Relaxed structures from a DFT study of the asymmetric 26.5° grain boundary (7 -12 4)/(-13 -6 2) (Σ19) in L12 Al3Sc

They can include metastable forms and reference structures, such as a clean host or a free molecule. Learned potentials proposed many of the starting structures, and made any amorphous part.

A form of the boundary (309 Al and 103 Sc atoms), relaxed in r2SCAN:
412
Lattice="12.923 0 0.0031 1.2923 18.6826 0.0118 -0.4792 1.511 30.0894" pbc="T T T"
Al 5.817 4.521 0.239
Al 3.883 16.266 0.16
Al 10.34 16.266 0.151
Sc 12.268 4.514 0.258
Al 2.604 11.447 0.461
Al 9.038 11.441 0.464
Sc 5.814 18.37 0.572
Al 12.276 18.369 0.566
Al 1.294 6.609 0.686
Al 7.746 6.615 0.669
Al 4.537 13.535 0.892
Sc 10.987 13.538 0.875
Al 6.453 1.795 0.971
Al 12.925 1.79 0.98
Sc 3.254 8.715 1.138
Al 9.681 8.714 1.117
Al 6.462 15.632 1.302
Al 12.926 15.641 1.289
Al 1.939 3.892 1.403
Sc 8.388 3.887 1.395
Al 11.633 10.809 1.545
Al 5.182 10.821 1.617
Sc 1.945 17.741 1.699
Al 8.395 17.746 1.709
Al 3.884 5.986 1.808
Al 10.323 5.989 1.805
Al 13.6 12.935 1.99
Al 2.581 1.165 2.132
Al 9.03 1.162 2.107
Sc 7.108 12.915 2.077
Sc 12.286 8.075 2.215
Al 5.826 8.109 2.273
Al 2.597 15.014 2.427
Al 9.047 15.014 2.431
Sc 4.518 3.27 2.533
Al 10.981 3.266 2.518
Al 1.338 10.181 2.692
Al 7.739 10.199 2.743
Al 4.524 17.126 2.84
Sc 10.974 17.124 2.836
Al 6.445 5.374 2.928
Al 12.917 5.356 2.939
Al 5.155 0.543 3.237
Al 11.635 0.549 3.237
Sc 3.237 12.305 3.19
Al 9.711 12.295 3.186
Al 1.954 7.432 3.358
Sc 8.385 7.475 3.408
Al 5.171 14.374 3.617
Al 11.619 14.388 3.567
Sc 0.648 2.657 3.677
Al 7.088 2.668 3.673
Al 10.352 9.579 3.76
Al 3.907 9.579 3.917
Sc 7.1 16.486 3.984
Al 13.563 16.489 3.965
Al 2.591 4.735 4.119
Al 9.025 4.735 4.064
Sc 12.369 11.7 4.172
Al 5.778 11.672 4.434
Al 2.589 18.61 4.409
Al 9.035 18.595 4.436
Sc 4.523 6.832 4.478
Al 10.966 6.855 4.471
Al 1.315 13.786 4.731
Al 3.203 2.036 4.835
Sc 9.634 2.015 4.768
Al 12.998 8.914 4.838
Al 7.768 13.755 4.812
Al 6.439 8.951 5.04
Al 9.667 15.843 5.106
Sc 3.225 15.871 5.077
Al 11.606 4.102 5.197
Al 5.127 4.171 5.309
Sc 8.411 11.042 5.475
Al 2.024 11.073 5.513
Al 5.146 17.991 5.537
Al 11.639 18 5.466
Sc 0.587 6.189 5.616
Al 7.066 6.182 5.625
Sc 5.781 1.471 5.837
Al 12.288 1.434 5.907
Al 2.647 8.189 6.057
Al 9.011 8.358 6.12
Al 10.406 13.043 6.072
Al 11.21 10.399 6.202
Al 3.788 13.17 6.185
Sc 12.204 15.251 6.213
Al 5.775 15.258 6.251
Al 1.324 3.505 6.441
Al 7.631 3.544 6.592
Al 1.322 17.262 6.623
Al 7.715 17.448 6.643
Sc 9.636 5.63 6.675
Al 3.232 5.578 6.887
Sc 4.498 10.309 6.883
Al 13.008 12.53 6.95
Al 11.53 7.723 7.081
Al 6.377 12.607 7.141
Sc 1.93 0.773 7.213
Al 5.227 7.414 7.236
Al 10.245 2.911 7.297
Al 3.922 3.011 7.531
Sc 0.776 9.499 7.517
Sc 8.415 14.714 7.469
Al 1.869 14.686 7.592
Al 10.265 16.967 7.601
Al 7.209 9.863 7.773
Al 3.831 16.658 7.767
Al 12.055 4.812 7.969
Sc 12.457 18.784 8.05
Al 6.033 18.98 8.081
Sc 7.813 0.983 8.272
Al 7.174 5.931 8.295
Al 0.835 6.804 8.336
Sc 10.003 9.816 8.429
Al 12.86 2.358 8.631
Al 3.12 7.923 8.88
Al 5.951 15.767 8.853
Al 12.406 16.051 8.885
Al 9.582 7.137 9.126
Al 12.453 11.164 9.094
Sc 2.326 12.225 9.058
Al 8.499 12.172 9.075
Al 6.2 3.269 9.205
Sc 1.91 4.399 9.271
Al 1.79 17.452 9.362
Al 8.213 17.05 9.459
Al 10.155 2.073 9.603
Al 5.662 8.634 9.586
Sc 11.185 13.535 9.637
Al 12.061 8.496 9.745
Al 5.09 13.167 9.707
Al 4.335 18.376 9.935
Sc 8.88 4.523 9.996
Al 10.726 18.203 10.115
Sc 4.931 5.804 10.216
Al 8.086 9.597 10.328
Al 1.643 9.747 10.266
Al 1.054 14.493 10.357
Al 5.61 0.757 10.523
Al 11.565 5.692 10.576
Sc 7.591 14.455 10.571
Al 12.089 0.784 10.708
Al 4.301 10.735 10.677
Sc 3.686 15.627 10.776
Al 1.651 1.972 10.902
Al 10.626 10.849 10.935
Al 8.023 1.948 11.098
Al 7.518 6.895 11.116
Al 10.106 15.691 11.06
Sc 1.121 7.047 11.15
Al 4.188 3.1 11.307
Al 6.839 11.852 11.39
Al 13.307 12.031 11.428
Al 6.231 16.836 11.513
Sc 12.735 16.826 11.56
Al 3.675 8.132 11.666
Al 10.855 3.236 11.756
Sc 10.105 8.105 11.767
Al 3.028 13.048 11.857
Al 9.47 13.069 12.03
Al 0.477 4.27 12.054
Al 6.81 4.284 12.05
Al 2.398 18.006 12.07
Sc 8.798 17.99 12.156
Sc 6.212 9.233 12.376
Al 12.684 9.309 12.364
Al 3.009 5.393 12.491
Al 5.575 14.197 12.527
Al 12.031 14.224 12.541
Sc 4.943 19.167 12.63
Al 9.444 5.448 12.731
Al 11.393 19.192 12.681
Sc 2.356 10.441 12.918
Al 8.784 10.42 13.002
Al 1.728 15.339 13.038
Al 6.198 1.649 13.192
Al 5.554 6.581 13.178
Al 8.177 15.382 13.189
Sc 12.706 1.65 13.282
Al 12.067 6.597 13.285
Al 4.935 11.586 13.475
Sc 11.377 11.6 13.583
Al 4.3 16.515 13.602
Al 2.35 2.831 13.658
Al 10.755 16.542 13.729
Sc 8.78 2.826 13.77
Al 1.721 7.771 13.839
Al 8.164 7.764 13.869
Al 1.055 12.769 14.085
Sc 7.52 12.759 14.14
Sc 4.911 3.973 14.209
Al 6.875 17.68 14.231
Al 13.335 17.676 14.21
Al 11.395 3.994 14.358
Al 4.291 8.943 14.423
Al 10.749 8.936 14.48
Sc 3.644 13.895 14.644
Al 10.102 13.921 14.728
Al 3.026 18.866 14.746
Sc 1.068 5.142 14.831
Al 7.506 5.146 14.818
Al 9.46 18.858 14.808
Al 0.41 10.106 15.044
Al 6.872 10.106 15.044
Al 4.276 1.336 15.296
Al 6.23 15.047 15.286
Sc 12.668 15.052 15.274
Al 10.71 1.328 15.359
Al 3.635 6.272 15.376
Sc 10.093 6.299 15.46
Al 2.987 11.258 15.624
Al 9.446 11.251 15.682
Al 2.341 16.199 15.746
Al 0.401 2.518 15.894
Al 6.861 2.514 15.873
Sc 8.825 16.22 15.895
Sc 6.216 7.434 15.965
Al 12.682 7.425 16.019
Al 5.572 12.43 16.236
Al 12.015 12.423 16.266
Sc 4.956 17.368 16.334
Al 2.982 3.651 16.376
Al 11.386 17.362 16.446
Al 9.436 3.678 16.502
Sc 2.359 8.593 16.521
Al 8.801 8.608 16.629
Al 1.669 13.597 16.819
Sc 1.03 18.543 16.822
Al 5.559 4.812 16.916
Al 8.182 13.613 16.926
Al 7.538 18.544 16.913
Al 12.008 4.854 17.066
Al 4.952 9.773 17.102
Sc 11.381 9.752 17.186
Al 2.343 1.002 17.424
Al 4.292 14.745 17.373
Sc 8.793 1.026 17.474
Al 1.705 5.97 17.563
Al 8.161 5.997 17.577
Al 10.728 14.801 17.614
Al 1.053 10.884 17.741
Sc 7.524 10.96 17.729
Sc 4.938 2.203 17.948
Al 11.338 2.187 18.035
Al 4.266 7.125 18.074
Al 6.926 15.909 18.054
Al 13.26 15.924 18.05
Al 10.708 7.145 18.247
Sc 3.631 12.089 18.337
Al 2.882 16.958 18.348
Al 10.062 12.061 18.439
Sc 1.001 3.367 18.544
Al 7.505 3.358 18.592
Al 0.429 8.163 18.676
Al 6.897 8.342 18.714
Al 9.549 17.094 18.798
Al 3.63 4.503 19.044
Sc 12.615 13.147 18.954
Al 6.218 13.299 18.988
Al 5.713 18.246 19.007
Al 3.11 9.345 19.169
Al 12.085 18.221 19.203
Sc 10.05 4.567 19.328
Al 9.435 9.458 19.427
Al 1.647 19.409 19.397
Sc 6.145 5.739 19.534
Al 2.172 14.502 19.528
Al 8.126 19.437 19.581
Al 12.682 5.7 19.748
Al 12.093 10.447 19.838
Al 5.65 10.597 19.776
Sc 8.806 14.39 19.888
Al 3.01 1.991 19.989
Sc 4.857 15.671 20.108
Al 9.401 1.817 20.169
Al 8.646 7.026 20.398
Al 1.676 11.697 20.36
Sc 2.552 6.658 20.467
Al 8.074 11.56 20.518
Al 3.581 18.121 20.502
Al 5.523 3.144 20.645
Al 11.946 2.742 20.742
Sc 11.826 15.795 20.834
Al 7.536 16.925 20.899
Al 5.237 8.021 21.029
Sc 11.41 7.969 21.046
Al 1.283 9.029 21.01
Al 4.154 13.057 20.978
Al 1.331 4.142 21.22
Al 10.616 12.27 21.224
Al 7.786 4.427 21.252
Al 0.876 17.836 21.473
Sc 3.733 10.377 21.675
Al 12.902 13.39 21.769
Al 6.563 14.262 21.809
Sc 5.923 19.211 21.833
Al 7.703 1.213 22.023
Sc 1.28 1.409 22.054
Al 1.682 15.381 22.135
Al 9.905 3.536 22.337
Al 6.527 10.331 22.331
Al 3.471 3.227 22.504
Al 11.867 5.508 22.512
Sc 5.321 5.48 22.635
Sc 12.961 10.694 22.588
Al 9.814 17.183 22.574
Al 3.491 17.282 22.807
Al 8.509 12.78 22.868
Sc 11.806 19.42 22.892
Al 7.359 7.587 22.963
Al 2.206 12.471 23.023
Al 0.728 7.664 23.154
Sc 9.238 9.885 23.221
Al 10.504 14.615 23.218
Sc 4.101 14.563 23.429
Al 6.021 2.746 23.461
Al 12.414 2.931 23.481
Al 6.105 16.65 23.512
Al 12.412 16.688 23.663
Sc 1.532 4.943 23.892
Al 7.961 4.936 23.853
Al 9.948 7.024 23.92
Al 2.526 9.795 23.902
Al 3.33 7.151 24.032
Al 4.726 11.835 23.985
Al 11.089 12.004 24.047
Al 1.448 18.759 24.198
Sc 7.955 18.723 24.267
Al 6.67 14.012 24.479
Sc 13.149 14.005 24.489
Al 2.097 2.193 24.639
Al 8.591 2.203 24.568
Al 11.712 9.121 24.591
Sc 5.325 9.151 24.629
Al 8.609 16.023 24.795
Al 2.13 16.092 24.907
Sc 10.511 4.322 25.027
Al 4.069 4.35 24.998
Al 7.297 11.243 25.065
Al 5.968 6.439 25.292
Al 0.738 11.279 25.267
Sc 4.102 18.178 25.337
Al 10.533 18.157 25.269
Al 12.421 6.408 25.373
Al 2.77 13.339 25.633
Sc 9.214 13.361 25.626
Al 4.701 1.598 25.668
Al 11.147 1.584 25.695
Al 7.958 8.521 25.67
Sc 1.367 8.494 25.933
Al 4.711 15.459 26.041
Al 11.145 15.459 25.985
Al 0.173 3.704 26.14
Sc 6.636 3.707 26.12
Al 9.829 10.614 26.187
Al 3.384 10.615 26.344
Al 6.648 17.526 26.432
Sc 13.088 17.536 26.427
Al 2.117 5.805 26.537
Al 8.565 5.819 26.487
Sc 5.351 12.718 26.697
Al 11.782 12.762 26.746
Al 4.026 7.899 26.919
Sc 10.499 7.889 26.914
Al 2.101 19.645 26.867
Al 8.581 19.651 26.867
Al 0.819 14.837 27.165
Al 7.291 14.82 27.176
Sc 2.763 3.07 27.268
Al 9.212 3.067 27.264
Al 5.998 9.994 27.361
Al 12.398 10.012 27.412
Al 2.755 16.928 27.586
Sc 9.218 16.924 27.571
Al 4.689 5.179 27.674
Al 11.139 5.179 27.677
Al 7.911 12.085 27.832
Sc 1.45 12.119 27.889
Sc 6.628 7.278 28.028
Al 4.706 19.032 27.998
Al 11.155 19.029 27.973
Al 0.136 7.258 28.114
Al 3.413 14.205 28.299
Al 9.852 14.208 28.296
Al 5.341 2.448 28.395
Sc 11.792 2.452 28.405
Al 8.554 9.373 28.488
Al 2.103 9.385 28.559
Sc 5.348 16.307 28.709
Al 11.797 16.301 28.702
Al 0.81 4.552 28.815
Al 7.274 4.561 28.802
Al 4.056 11.479 28.988
Sc 10.482 11.478 28.966
Al 0.811 18.403 29.124
Al 7.283 18.398 29.133
Sc 2.749 6.655 29.229
Al 9.199 6.659 29.213
Al 5.99 13.578 29.436
Al 12.442 13.585 29.419
Al 1.46 1.825 29.538
Sc 7.922 1.824 29.532
Al 11.132 8.747 29.644
Al 4.698 8.752 29.64
Sc 1.468 15.679 29.847
Al 9.853 3.927 29.945
Al 7.92 15.673 29.865
Al 3.396 3.928 29.954
Al 0.167 10.852 30.089
Sc 6.628 10.852 30.089

A form of the boundary (309 Al and 103 Sc atoms), relaxed in r2SCAN:
412
Lattice="12.923 0 -0.0058 1.2923 18.6826 -0.0065 -0.5062 1.4468 30.0489" pbc="T T T"
Al 3.877 16.271 0.146
Al 10.34 16.266 0.14
Al 5.821 4.518 0.227
Sc 12.271 4.511 0.245
Al 2.598 11.448 0.452
Al 9.038 11.442 0.452
Al 7.752 6.613 0.647
Sc 5.81 18.372 0.56
Al 12.278 18.366 0.553
Al 1.297 6.605 0.673
Al 4.529 13.539 0.886
Sc 10.982 13.539 0.858
Al 6.456 1.794 0.952
Al 12.93 1.79 0.973
Sc 3.25 8.714 1.126
Al 9.686 8.721 1.099
Al 6.458 15.636 1.292
Al 12.923 15.641 1.275
Al 1.942 3.887 1.394
Sc 8.396 3.884 1.376
Al 11.631 10.811 1.538
Al 5.178 10.822 1.606
Sc 1.941 17.742 1.69
Al 8.397 17.744 1.697
Al 3.888 5.983 1.794
Al 10.329 5.984 1.779
Al 13.59 12.931 1.983
Al 2.58 1.167 2.124
Al 9.042 1.159 2.1
Sc 7.102 12.92 2.058
Sc 12.287 8.071 2.205
Al 5.824 8.112 2.25
Al 2.593 15.017 2.414
Al 9.044 15.015 2.417
Sc 4.53 3.268 2.53
Al 10.985 3.263 2.521
Al 1.33 10.184 2.685
Al 7.738 10.206 2.729
Al 4.518 17.129 2.831
Sc 10.978 17.12 2.829
Al 12.918 5.345 2.927
Al 6.462 5.372 2.912
Al 5.156 0.537 3.219
Al 11.641 0.545 3.236
Sc 3.234 12.309 3.182
Al 9.702 12.292 3.17
Al 1.957 7.431 3.345
Sc 8.392 7.475 3.356
Al 7.122 2.644 3.644
Al 5.162 14.384 3.6
Al 11.61 14.383 3.553
Sc 0.651 2.658 3.681
Al 10.352 9.579 3.764
Al 3.905 9.584 3.898
Sc 7.097 16.493 3.969
Al 13.558 16.489 3.956
Al 2.593 4.731 4.102
Al 9.03 4.715 4.053
Sc 12.347 11.689 4.179
Al 10.967 6.816 4.444
Al 5.775 11.685 4.42
Al 2.585 18.615 4.411
Al 9.047 18.584 4.432
Sc 4.529 6.831 4.456
Al 1.304 13.786 4.717
Al 3.198 2.031 4.832
Sc 9.681 1.99 4.79
Al 12.984 8.915 4.831
Al 7.761 13.762 4.782
Al 6.433 8.973 4.996
Al 9.665 15.842 5.089
Sc 3.208 15.878 5.068
Al 11.601 4.071 5.25
Al 5.134 4.152 5.241
Al 2.01 11.075 5.491
Sc 8.404 11.054 5.484
Al 5.135 17.992 5.529
Al 11.641 17.987 5.472
Sc 0.614 6.17 5.583
Al 7.101 6.255 5.572
Sc 5.778 1.453 5.805
Al 12.296 1.435 5.94
Al 2.66 8.186 6.039
Al 9.017 8.342 6.021
Al 10.394 13.074 6.013
Al 3.77 13.185 6.165
Al 5.765 15.264 6.224
Sc 12.201 15.252 6.196
Al 11.177 10.419 6.274
Al 7.813 3.379 6.369
Al 1.338 3.506 6.448
Al 1.298 17.284 6.63
Al 7.702 17.439 6.629
Sc 9.616 5.608 6.678
Al 3.271 5.588 6.917
Sc 4.473 10.354 6.864
Al 13.008 12.538 6.928
Al 11.589 7.684 7.002
Al 6.363 12.636 7.133
Sc 1.937 0.787 7.229
Al 5.23 7.495 7.206
Sc 8.404 14.702 7.436
Al 3.939 3.007 7.549
Sc 0.791 9.498 7.495
Al 10.248 2.851 7.558
Al 1.855 14.69 7.603
Al 10.257 16.94 7.602
Al 6.151 4.888 7.661
Al 7.154 9.813 7.725
Al 3.812 16.651 7.758
Al 12.048 4.847 7.975
Sc 12.389 18.816 8.064
Al 6.05 19.017 8.081
Sc 7.795 0.95 8.222
Al 0.91 6.791 8.286
Al 7.643 7.076 8.395
Sc 9.913 9.529 8.427
Al 12.807 2.37 8.65
Al 5.92 15.703 8.832
Al 12.434 16.053 8.848
Al 3.135 7.988 8.861
Al 8.551 12.08 8.927
Al 12.331 11.124 9.004
Sc 2.274 12.194 9.034
Al 10.127 6.842 9.135
Sc 1.899 4.359 9.272
Al 1.772 17.501 9.346
Al 8.185 16.998 9.438
Al 6.133 3.029 9.473
Al 5.612 8.692 9.595
Sc 11.17 13.53 9.592
Al 12.122 8.5 9.728
Al 5.045 13.121 9.673
Sc 8.707 4.525 9.814
Al 4.343 18.335 9.916
Sc 4.988 5.785 10.117
Al 10.686 18.202 10.095
Al 1.616 9.727 10.253
Al 1.018 14.462 10.35
Al 8.035 9.581 10.353
Al 5.606 0.645 10.546
Sc 7.578 14.377 10.517
Al 11.943 0.813 10.638
Al 11.593 5.454 10.688
Al 4.245 10.731 10.694
Sc 3.648 15.596 10.747
Al 1.631 1.893 10.856
Al 10.574 10.794 10.875
Al 8.205 1.877 10.985
Al 10.081 15.668 11.015
Sc 1.114 6.988 11.125
Al 7.507 6.886 11.154
Al 4.126 3.042 11.337
Al 6.804 11.812 11.353
Al 13.252 11.987 11.367
Al 6.21 16.758 11.503
Sc 12.708 16.815 11.524
Al 10.746 3.087 11.581
Al 3.654 8.096 11.644
Sc 10.116 8.044 11.729
Al 2.988 13.019 11.834
Al 6.794 4.226 12.019
Al 9.455 13.024 11.995
Al 2.36 17.999 12.011
Al 0.498 4.174 12.056
Sc 8.784 17.94 12.143
Al 12.666 9.252 12.344
Sc 6.177 9.214 12.379
Al 3.009 5.354 12.46
Al 5.546 14.15 12.489
Al 12 14.192 12.501
Sc 4.925 19.098 12.623
Al 9.415 5.382 12.662
Al 11.366 19.114 12.691
Sc 2.316 10.409 12.896
Al 8.764 10.378 12.976
Al 1.699 15.317 13.015
Al 6.193 1.624 13.111
Al 5.541 6.532 13.143
Al 8.156 15.33 13.146
Sc 12.665 1.6 13.224
Al 12.055 6.542 13.262
Al 4.901 11.553 13.45
Sc 11.356 11.554 13.54
Al 4.258 16.471 13.587
Al 2.331 2.761 13.657
Sc 8.765 2.767 13.714
Al 10.729 16.491 13.695
Al 1.701 7.721 13.812
Al 8.154 7.714 13.839
Al 1.023 12.738 14.039
Sc 7.492 12.716 14.107
Sc 4.891 3.926 14.191
Al 11.37 3.949 14.238
Al 6.854 17.635 14.215
Al 13.33 17.633 14.188
Al 4.258 8.9 14.401
Al 10.731 8.881 14.442
Sc 3.613 13.859 14.614
Al 10.079 13.873 14.694
Al 2.991 18.811 14.714
Sc 1.048 5.087 14.803
Al 7.491 5.096 14.779
Al 9.419 18.819 14.779
Al 6.848 10.06 15.012
Al 13.309 10.06 15.012
Sc 12.662 15.042 15.234
Al 4.29 1.31 15.257
Al 10.718 1.318 15.322
Al 3.631 6.257 15.343
Al 6.218 15.033 15.258
Sc 10.096 6.271 15.422
Al 2.978 11.249 15.594
Al 9.452 11.229 15.636
Al 0.379 2.497 15.849
Al 6.856 2.495 15.821
Al 2.339 16.18 15.799
Sc 8.818 16.204 15.845
Sc 6.217 7.413 15.929
Al 12.686 7.391 15.997
Al 5.555 12.415 16.198
Al 12.009 12.408 16.225
Al 2.98 3.638 16.341
Sc 4.944 17.362 16.323
Al 9.451 3.658 16.449
Al 11.378 17.368 16.379
Sc 2.353 8.576 16.497
Al 8.808 8.576 16.586
Al 1.654 13.588 16.774
Sc 1.044 18.529 16.812
Al 5.553 4.8 16.89
Al 8.168 13.597 16.893
Al 7.517 18.506 16.925
Al 12.01 4.813 17.022
Sc 11.393 9.721 17.141
Al 4.945 9.752 17.061
Al 2.343 1.015 17.345
Sc 8.784 1.032 17.414
Al 4.294 14.748 17.374
Al 1.709 5.937 17.535
Al 8.163 5.98 17.548
Al 10.7 14.775 17.576
Al 1.043 10.878 17.693
Sc 7.532 10.916 17.657
Sc 4.925 2.189 17.893
Al 11.349 2.13 18.026
Al 4.254 7.105 18.041
Al 6.915 15.904 18.018
Al 13.211 15.955 17.981
Al 10.721 7.11 18.202
Sc 3.593 12.086 18.307
Al 10.055 12.034 18.393
Sc 1.001 3.314 18.513
Al 7.499 3.372 18.533
Al 2.963 17.042 18.455
Al 0.457 8.142 18.669
Al 6.905 8.318 18.684
Al 9.583 17.087 18.699
Sc 12.595 13.142 18.911
Al 6.202 13.244 18.883
Al 3.628 4.462 19.021
Al 5.504 18.253 19.052
Al 3.135 9.336 19.162
Al 12.079 18.236 19.181
Sc 10.061 4.533 19.29
Al 9.464 9.398 19.343
Al 2.116 14.676 19.349
Al 1.766 19.316 19.399
Sc 6.131 5.752 19.52
Al 8.103 19.484 19.491
Al 12.691 5.667 19.687
Al 5.675 10.549 19.684
Al 12.093 10.403 19.783
Al 3.023 1.927 19.941
Sc 8.721 14.344 19.919
Al 9.366 1.795 20.12
Sc 5.002 15.605 20.223
Al 1.588 11.63 20.309
Sc 2.539 6.599 20.445
Al 8.664 7.009 20.363
Al 8.097 11.438 20.441
Al 5.525 3.131 20.599
Al 7.576 17.101 20.563
Al 11.937 2.628 20.69
Sc 11.81 15.771 20.764
Al 3.583 13.287 20.901
Sc 11.435 7.935 21.003
Al 1.378 9.006 21.033
Al 5.159 8.049 21.109
Al 1.275 4.077 21.189
Al 7.789 4.426 21.205
Al 10.574 12.141 21.175
Al 0.902 17.76 21.387
Sc 3.796 10.601 21.609
Al 6.066 13.054 21.641
Al 12.799 13.339 21.751
Sc 5.914 19.179 21.814
Al 7.659 1.112 21.956
Sc 1.32 1.313 21.973
Al 1.661 15.282 22.061
Al 9.897 3.478 22.279
Al 6.555 10.316 22.312
Al 3.452 3.189 22.434
Al 11.854 5.44 22.433
Al 7.559 15.241 22.375
Sc 12.918 10.631 22.542
Al 9.77 17.122 22.488
Al 3.461 17.278 22.478
Sc 5.305 5.427 22.6
Al 8.48 12.634 22.831
Sc 11.772 19.342 22.807
Al 7.346 7.493 22.903
Al 2.12 12.446 23.034
Al 0.701 7.591 23.108
Al 10.438 14.541 23.12
Sc 9.236 9.775 23.173
Al 6.007 2.691 23.408
Al 12.411 2.845 23.406
Sc 4.093 14.521 23.358
Al 12.371 16.623 23.589
Al 5.896 16.75 23.668
Sc 1.508 4.877 23.841
Al 7.945 4.865 23.812
Al 2.533 9.711 23.762
Al 9.939 6.945 23.872
Al 3.315 7.055 24.023
Al 4.692 11.788 24.015
Al 11.049 11.943 23.998
Al 1.413 18.695 24.096
Sc 7.931 18.676 24.231
Al 8.574 2.137 24.508
Al 11.699 9.054 24.546
Al 6.609 13.875 24.465
Sc 13.096 13.959 24.453
Al 2.068 2.142 24.565
Sc 5.306 9.075 24.552
Al 8.575 15.978 24.796
Al 2.108 16.058 24.787
Al 4.044 4.288 24.947
Sc 10.501 4.252 24.969
Al 7.276 11.156 25.041
Al 0.725 11.215 25.205
Sc 4.028 18.14 25.247
Al 10.511 18.098 25.204
Al 12.405 6.343 25.32
Al 5.948 6.368 25.255
Al 4.662 1.545 25.605
Al 11.124 1.514 25.625
Al 7.934 8.445 25.616
Al 2.743 13.314 25.592
Sc 9.18 13.298 25.581
Sc 1.362 8.441 25.858
Al 11.116 15.398 25.934
Al 4.679 15.414 25.984
Al 0.151 3.64 26.08
Sc 6.612 3.637 26.068
Al 9.804 10.546 26.139
Al 3.357 10.551 26.273
Al 8.547 5.745 26.436
Al 6.588 17.486 26.392
Sc 13.058 17.472 26.356
Al 2.099 5.746 26.484
Sc 5.317 12.655 26.681
Al 11.752 12.698 26.691
Al 2.069 19.584 26.8
Al 8.553 19.592 26.817
Al 4.007 7.837 26.867
Sc 10.475 7.82 26.855
Al 0.791 14.785 27.109
Al 7.247 14.757 27.125
Sc 2.731 3.009 27.208
Al 9.191 3.001 27.206
Al 5.972 9.923 27.308
Al 12.379 9.945 27.352
Al 2.724 16.867 27.516
Sc 9.179 16.862 27.507
Al 4.665 5.114 27.62
Al 11.116 5.113 27.622
Al 7.885 12.017 27.786
Sc 1.423 12.059 27.832
Al 4.667 18.971 27.936
Al 11.129 18.962 27.912
Sc 6.607 7.209 27.978
Al 0.119 7.198 28.053
Al 9.822 14.146 28.242
Al 5.312 2.385 28.34
Sc 11.769 2.388 28.347
Al 3.38 14.145 28.257
Al 8.532 9.307 28.431
Al 2.078 9.318 28.499
Al 11.767 16.242 28.642
Al 7.252 4.493 28.745
Sc 5.313 16.245 28.661
Al 0.786 4.488 28.762
Al 4.023 11.409 28.938
Sc 10.459 11.415 28.911
Al 0.779 18.339 29.063
Al 7.253 18.335 29.085
Sc 2.727 6.591 29.178
Al 9.18 6.59 29.151
Al 5.957 13.517 29.389
Al 12.412 13.524 29.364
Al 1.431 1.763 29.483
Sc 7.9 1.757 29.477
Al 4.671 8.688 29.584
Al 11.111 8.681 29.584
Sc 1.438 15.619 29.792
Al 7.888 15.612 29.81
Al 3.369 3.863 29.897
Al 9.832 3.858 29.891
Al 0.14 10.788 30.042
Sc 6.601 10.788 30.037
